Relaxed structures: Fd-3m C(110) on C2/m As2Te3(100)

9 cells of C(110) on 2 of As2Te3(100), with [3-3-2] along [010]; the film is strained by +4.3% and −4.1% in the plane and +0.1% along its normal. The learned potential PET-MAD placed the film on the substrate, for up to three pairs of terminations. DFT then relaxed up to 6 Å on each side of the interface, with the rest of the substrate held and the rest of the film rigid, and the same atoms of each slab alone.

The interface (As32C198H18Te48), relaxed in r2SCAN+rVV10:
296
Lattice="-8.0433 0 0 -4.0217 -10.0225 0 0 0 57.6" pbc="T T F"
Te -6.034 -4.893 7.052
Te -2.013 -4.893 7.052
As -8.044 -3.519 8.252
As -4.022 -3.519 8.252
Te -8.052 -8.195 8.466
Te -4.03 -8.195 8.466
As -10.063 -6.538 9.592
As -6.042 -6.538 9.592
Te -6.039 -1.243 9.899
Te -2.018 -1.243 9.899
Te -8.046 -4.66 10.616
Te -4.024 -4.66 10.616
As -8.053 -9.417 10.927
As -4.031 -9.417 10.927
Te -10.061 -7.757 12.047
Te -6.039 -7.757 12.047
As -6.033 -2.468 12.222
As -2.011 -2.468 12.222
Te -8.043 -1.063 13.429
Te -4.022 -1.063 13.429
Te -8.043 -5.408 14.421
Te -4.022 -5.408 14.421
As -6.032 -4.003 15.628
As -2.011 -4.003 15.628
Te -10.054 -8.725 15.804
Te -6.032 -8.725 15.804
As -8.043 -7.074 16.913
As -4.022 -7.074 16.913
Te -8.043 -1.841 17.183
Te -4.022 -1.841 17.183
Te -10.054 -5.222 17.97
Te -6.033 -5.222 17.97
As -10.054 -10.011 18.24
As -6.032 -10.011 18.24
Te -8.043 -8.36 19.349
Te -4.022 -8.36 19.349
As -8.043 -3.06 19.525
As -4.022 -3.06 19.525
Te -6.032 -1.655 20.732
Te -2.011 -1.655 20.732
Te -10.054 -6 21.724
Te -6.032 -6 21.724
As -8.043 -4.595 22.931
As -4.022 -4.595 22.931
Te -8.043 -9.317 23.107
Te -4.022 -9.317 23.107
As -10.054 -7.666 24.216
As -6.032 -7.666 24.216
Te -6.032 -2.433 24.485
Te -2.011 -2.433 24.485
Te -8.043 -5.814 25.273
Te -4.022 -5.814 25.273
As -8.043 -0.581 25.543
As -4.022 -0.581 25.543
Te -10.054 -8.952 26.652
Te -6.032 -8.952 26.652
As -6.033 -3.652 26.828
As -2.011 -3.652 26.828
Te -8.043 -2.247 28.035
Te -4.022 -2.247 28.035
Te -8.043 -6.591 29.026
Te -4.022 -6.591 29.026
Te -10.081 -9.876 30.133
As -5.992 -5.291 30.103
Te -6.04 -9.974 30.191
As -2.186 -4.677 30.759
As -8.009 -8.214 31.16
As -3.887 -8.142 31.431
Te -8.236 -3.191 32.049
Te -4.023 -3.121 32.062
As -2.095 -1.381 32.435
Te -6.08 -6.471 32.495
Te -10.083 -6.537 32.588
As -6.866 -0.233 32.589
Te -8.686 -9.756 33.95
Te -2.118 -3.473 35.392
Te -5.228 -9.047 35.484
Te -6.25 -1.832 35.487
As -8.48 -6.493 35.738
As -4.842 -5.206 35.73
C -6.405 -8.076 37.097
C -7.9 -7.896 37.103
C -9.971 -5.941 37.09
C -3.44 -5.829 37.078
C -7.83 -4.867 37.061
C -5.477 -3.851 37.141
C -6.94 -3.572 37.061
C -3.268 -2.565 37.072
C -4.763 -2.474 37.085
C -6.859 -0.382 37.134
C -0.303 -0.174 37.136
C -8.707 -9.197 37.177
C -10.086 -9.118 37.185
C -4.202 -7.099 37.23
C -5.61 -6.758 37.153
C -9.281 -4.572 37.154
C -1.102 -1.447 37.208
C -2.488 -1.266 37.179
C -6.091 -9.005 38.343
C -10.455 -8.182 38.328
C -9.673 -6.803 38.349
C -2.981 -3.476 38.348
C -7.306 -2.684 38.316
C -8.763 -2.393 38.323
C -5.079 -1.548 38.316
C -6.545 -1.284 38.345
C -2.85 -0.36 38.319
C -4.298 -0.148 38.291
C -4.631 -9.314 38.375
C -3.86 -7.958 38.374
C -8.205 -7.071 38.38
C -5.983 -5.953 38.384
C -7.453 -5.685 38.359
C -3.735 -4.892 38.366
C -5.19 -4.616 38.402
C -1.526 -3.728 38.359
C -8.662 -9.322 39.608
C -10.113 -9.045 39.61
C -6.424 -8.198 39.618
C -7.886 -7.923 39.618
C -4.191 -7.094 39.632
C -5.654 -6.81 39.63
C -9.998 -5.983 39.62
C -3.409 -5.705 39.621
C -7.77 -4.856 39.617
C -9.232 -4.582 39.62
C -5.524 -3.755 39.628
C -6.987 -3.479 39.611
C -3.301 -2.635 39.607
C -4.757 -2.358 39.612
C -1.059 -1.524 39.614
C -2.519 -1.236 39.605
C -6.865 -0.425 39.61
C -0.286 -0.14 39.621
C -4.636 -9.323 40.875
C -6.095 -9.04 40.875
C -10.445 -8.209 40.875
C -3.861 -7.926 40.875
C -8.211 -7.096 40.875
C -9.669 -6.812 40.875
C -5.977 -5.982 40.875
C -7.435 -5.699 40.875
C -3.743 -4.868 40.875
C -5.201 -4.585 40.875
C -1.508 -3.755 40.875
C -2.967 -3.472 40.875
C -7.317 -2.641 40.875
C -8.776 -2.358 40.875
C -5.083 -1.528 40.875
C -6.542 -1.244 40.875
C -2.849 -0.414 40.875
C -4.307 -0.131 40.875
C -8.658 -9.323 42.134
C -10.116 -9.04 42.134
C -6.424 -8.209 42.134
C -7.882 -7.926 42.134
C -4.189 -7.096 42.134
C -5.648 -6.812 42.134
C -9.998 -5.982 42.134
C -3.414 -5.699 42.134
C -7.764 -4.868 42.134
C -9.223 -4.585 42.134
C -5.53 -3.755 42.134
C -6.988 -3.472 42.134
C -3.296 -2.641 42.134
C -4.754 -2.358 42.134
C -1.061 -1.528 42.134
C -2.52 -1.244 42.134
C -6.87 -0.414 42.134
C -0.286 -0.131 42.134
C -4.636 -9.323 43.394
C -6.095 -9.04 43.394
C -10.445 -8.209 43.394
C -3.861 -7.926 43.394
C -8.211 -7.096 43.394
C -9.669 -6.812 43.394
C -5.977 -5.982 43.394
C -7.435 -5.699 43.394
C -3.743 -4.868 43.394
C -5.201 -4.585 43.394
C -1.508 -3.755 43.394
C -2.967 -3.472 43.394
C -7.317 -2.641 43.394
C -8.776 -2.358 43.394
C -5.083 -1.528 43.394
C -6.542 -1.244 43.394
C -2.849 -0.414 43.394
C -4.307 -0.131 43.394
C -8.658 -9.323 44.653
C -10.116 -9.04 44.653
C -6.424 -8.209 44.653
C -7.882 -7.926 44.653
C -4.189 -7.096 44.653
C -5.648 -6.812 44.653
C -9.998 -5.982 44.653
C -3.414 -5.699 44.653
C -7.764 -4.868 44.653
C -9.223 -4.585 44.653
C -5.53 -3.755 44.653
C -6.988 -3.472 44.653
C -3.296 -2.641 44.653
C -4.754 -2.358 44.653
C -1.061 -1.528 44.653
C -2.52 -1.244 44.653
C -6.87 -0.414 44.653
C -0.286 -0.131 44.653
C -4.636 -9.323 45.912
C -6.095 -9.04 45.912
C -10.445 -8.209 45.912
C -3.861 -7.926 45.912
C -8.211 -7.096 45.912
C -9.669 -6.812 45.912
C -5.977 -5.982 45.912
C -7.435 -5.699 45.912
C -3.743 -4.868 45.912
C -5.201 -4.585 45.912
C -1.508 -3.755 45.912
C -2.967 -3.472 45.912
C -7.317 -2.641 45.912
C -8.776 -2.358 45.912
C -5.083 -1.528 45.912
C -6.542 -1.244 45.912
C -2.849 -0.414 45.912
C -4.307 -0.131 45.912
C -8.658 -9.323 47.166
C -10.116 -9.04 47.165
C -6.424 -8.21 47.166
C -7.882 -7.926 47.165
C -4.189 -7.096 47.166
C -5.648 -6.812 47.165
C -9.998 -5.983 47.166
C -3.413 -5.699 47.165
C -7.764 -4.869 47.166
C -9.222 -4.585 47.165
C -5.53 -3.755 47.166
C -6.988 -3.472 47.165
C -3.296 -2.642 47.166
C -4.754 -2.358 47.165
C -1.061 -1.528 47.166
C -2.52 -1.244 47.165
C -6.87 -0.415 47.166
C -0.285 -0.131 47.165
C -4.636 -9.319 48.422
C -6.093 -9.043 48.421
C -10.445 -8.205 48.422
C -3.859 -7.929 48.421
C -8.211 -7.092 48.422
C -9.668 -6.816 48.421
C -5.977 -5.978 48.422
C -7.434 -5.702 48.421
C -3.743 -4.865 48.422
C -5.2 -4.589 48.421
C -1.508 -3.751 48.422
C -2.966 -3.475 48.421
C -7.317 -2.637 48.422
C -8.775 -2.361 48.421
C -5.083 -1.524 48.422
C -6.54 -1.248 48.421
C -2.849 -0.41 48.422
C -4.306 -0.134 48.421
C -8.651 -9.294 49.647
C -10.122 -9.067 49.646
C -6.417 -8.181 49.647
C -7.887 -7.954 49.646
C -4.182 -7.067 49.647
C -5.653 -6.84 49.646
C -9.991 -5.954 49.647
C -3.419 -5.726 49.646
C -7.757 -4.84 49.647
C -9.228 -4.613 49.646
C -5.523 -3.726 49.647
C -6.994 -3.499 49.646
C -3.289 -2.613 49.647
C -4.759 -2.385 49.646
C -1.054 -1.499 49.647
C -2.525 -1.272 49.646
C -6.863 -0.385 49.647
C -0.291 -0.158 49.646
H -8.377 -9.822 50.561
H -4.583 -9.652 50.562
H -6.143 -8.708 50.561
H -10.392 -8.538 50.562
H -3.909 -7.594 50.561
H -8.158 -7.425 50.562
H -9.718 -6.481 50.561
H -5.924 -6.311 50.562
H -7.484 -5.367 50.561
H -3.69 -5.198 50.562
H -5.25 -4.254 50.561
H -9.499 -4.084 50.562
H -3.015 -3.14 50.561
H -7.264 -2.97 50.562
H -8.824 -2.026 50.561
H -5.03 -1.857 50.562
H -6.59 -0.913 50.561
H -2.796 -0.743 50.562

The strained slab of Fd-3m C(110) alone (C198H18), relaxed in r2SCAN+rVV10:
216
Lattice="-8.0433 0 0 -4.0217 -10.0225 0 0 0 26.88" pbc="T T F"
C -8.799 -9.193 6.795
C -10.183 -9.109 6.795
C -6.57 -8.08 6.793
C -7.953 -7.995 6.795
C -4.336 -6.963 6.793
C -5.72 -6.885 6.793
C -10.145 -5.851 6.795
C -3.485 -5.769 6.795
C -9.294 -4.657 6.793
C -7.911 -4.736 6.793
C -5.675 -3.624 6.795
C -7.058 -3.543 6.794
C -3.442 -2.508 6.794
C -4.825 -2.429 6.795
C -1.204 -1.397 6.795
C -2.587 -1.317 6.794
C -7.014 -0.28 6.797
C -0.354 -0.202 6.795
C -4.75 -9.255 7.849
C -6.193 -9.047 7.849
C -10.564 -8.142 7.85
C -9.769 -6.819 7.85
C -6.093 -5.918 7.849
C -7.535 -5.703 7.849
C -1.624 -3.689 7.85
C -3.066 -3.478 7.848
C -7.43 -2.575 7.85
C -8.873 -2.367 7.849
C -3.962 -7.929 7.85
C -8.326 -7.027 7.85
C -3.86 -4.801 7.851
C -5.303 -4.593 7.85
C -5.197 -1.461 7.851
C -6.64 -1.249 7.852
C -2.961 -0.351 7.851
C -4.403 -0.138 7.851
C -8.767 -9.29 9.146
C -10.222 -9.012 9.144
C -6.532 -8.178 9.145
C -7.987 -7.899 9.144
C -4.299 -7.062 9.147
C -5.754 -6.786 9.145
C -10.106 -5.95 9.146
C -3.518 -5.672 9.145
C -7.872 -4.837 9.146
C -9.327 -4.558 9.145
C -5.638 -3.723 9.145
C -7.093 -3.445 9.145
C -3.404 -2.611 9.144
C -4.858 -2.332 9.146
C -1.168 -1.497 9.144
C -2.622 -1.22 9.147
C -6.983 -0.38 9.147
C -0.395 -0.103 9.143
C -4.742 -9.294 10.399
C -6.2 -9.011 10.399
C -10.551 -8.18 10.399
C -3.966 -7.897 10.399
C -8.317 -7.066 10.399
C -9.775 -6.783 10.399
C -6.082 -5.953 10.399
C -7.541 -5.67 10.399
C -3.848 -4.839 10.399
C -5.307 -4.556 10.399
C -1.614 -3.725 10.399
C -3.072 -3.442 10.399
C -7.423 -2.612 10.399
C -8.881 -2.329 10.399
C -5.189 -1.498 10.399
C -6.647 -1.215 10.399
C -2.954 -0.385 10.399
C -4.413 -0.102 10.399
C -8.764 -9.294 11.658
C -10.222 -9.011 11.658
C -6.529 -8.18 11.658
C -7.988 -7.897 11.658
C -4.295 -7.066 11.658
C -5.753 -6.783 11.658
C -10.104 -5.953 11.658
C -3.519 -5.67 11.658
C -7.87 -4.839 11.658
C -9.328 -4.556 11.658
C -5.636 -3.725 11.658
C -7.094 -3.442 11.658
C -3.401 -2.612 11.658
C -4.86 -2.329 11.658
C -1.167 -1.498 11.658
C -2.626 -1.215 11.658
C -6.976 -0.385 11.658
C -0.391 -0.102 11.658
C -4.742 -9.294 12.917
C -6.2 -9.011 12.917
C -10.551 -8.18 12.917
C -3.966 -7.897 12.917
C -8.317 -7.066 12.917
C -9.775 -6.783 12.917
C -6.082 -5.953 12.917
C -7.541 -5.67 12.917
C -3.848 -4.839 12.917
C -5.307 -4.556 12.917
C -1.614 -3.725 12.917
C -3.072 -3.442 12.917
C -7.423 -2.612 12.917
C -8.881 -2.329 12.917
C -5.189 -1.498 12.917
C -6.647 -1.215 12.917
C -2.954 -0.385 12.917
C -4.413 -0.102 12.917
C -8.764 -9.294 14.177
C -10.222 -9.011 14.177
C -6.529 -8.18 14.177
C -7.988 -7.897 14.177
C -4.295 -7.066 14.177
C -5.753 -6.783 14.177
C -10.104 -5.953 14.177
C -3.519 -5.67 14.177
C -7.87 -4.839 14.177
C -9.328 -4.556 14.177
C -5.636 -3.725 14.177
C -7.094 -3.442 14.177
C -3.401 -2.612 14.177
C -4.86 -2.329 14.177
C -1.167 -1.498 14.177
C -2.626 -1.215 14.177
C -6.976 -0.385 14.177
C -0.391 -0.102 14.177
C -4.742 -9.294 15.436
C -6.2 -9.011 15.436
C -10.551 -8.18 15.436
C -3.966 -7.897 15.436
C -8.317 -7.066 15.436
C -9.775 -6.783 15.436
C -6.082 -5.953 15.436
C -7.541 -5.67 15.436
C -3.848 -4.839 15.436
C -5.307 -4.556 15.436
C -1.614 -3.725 15.436
C -3.072 -3.442 15.436
C -7.423 -2.612 15.436
C -8.881 -2.329 15.436
C -5.189 -1.498 15.436
C -6.647 -1.215 15.436
C -2.954 -0.385 15.436
C -4.413 -0.102 15.436
C -8.763 -9.294 16.689
C -10.222 -9.011 16.689
C -6.529 -8.181 16.689
C -7.987 -7.897 16.689
C -4.295 -7.067 16.689
C -5.753 -6.783 16.689
C -10.104 -5.954 16.689
C -3.519 -5.67 16.689
C -7.87 -4.84 16.689
C -9.328 -4.556 16.689
C -5.636 -3.726 16.689
C -7.094 -3.442 16.689
C -3.401 -2.613 16.689
C -4.859 -2.329 16.689
C -1.167 -1.499 16.689
C -2.625 -1.215 16.689
C -6.976 -0.385 16.689
C -0.391 -0.102 16.689
C -4.742 -9.29 17.946
C -6.199 -9.014 17.945
C -10.551 -8.176 17.946
C -3.965 -7.9 17.945
C -8.317 -7.063 17.946
C -9.774 -6.787 17.945
C -6.082 -5.949 17.946
C -7.54 -5.673 17.945
C -3.848 -4.835 17.946
C -5.305 -4.559 17.945
C -1.614 -3.722 17.946
C -3.071 -3.446 17.945
C -7.423 -2.608 17.946
C -8.88 -2.332 17.945
C -5.189 -1.495 17.946
C -6.646 -1.219 17.945
C -2.954 -0.381 17.946
C -4.412 -0.105 17.945
C -8.757 -9.265 19.17
C -10.227 -9.038 19.17
C -6.522 -8.152 19.17
C -7.993 -7.924 19.17
C -4.288 -7.038 19.17
C -5.759 -6.811 19.17
C -10.097 -5.924 19.17
C -3.524 -5.697 19.17
C -7.863 -4.811 19.17
C -9.333 -4.583 19.17
C -5.628 -3.697 19.17
C -7.099 -3.47 19.17
C -3.394 -2.583 19.17
C -4.865 -2.356 19.17
C -1.16 -1.47 19.17
C -2.631 -1.243 19.17
C -6.969 -0.356 19.17
C -0.397 -0.129 19.17
H -8.483 -9.792 20.085
H -4.689 -9.623 20.085
H -6.249 -8.679 20.085
H -10.498 -8.509 20.085
H -4.015 -7.565 20.085
H -8.264 -7.396 20.085
H -9.824 -6.452 20.085
H -6.029 -6.282 20.085
H -7.589 -5.338 20.085
H -3.795 -5.168 20.085
H -5.355 -4.224 20.085
H -9.604 -4.055 20.085
H -3.121 -3.111 20.085
H -7.37 -2.941 20.085
H -0.887 -1.997 20.085
H -5.136 -1.828 20.085
H -6.696 -0.883 20.085
H -2.901 -0.714 20.085
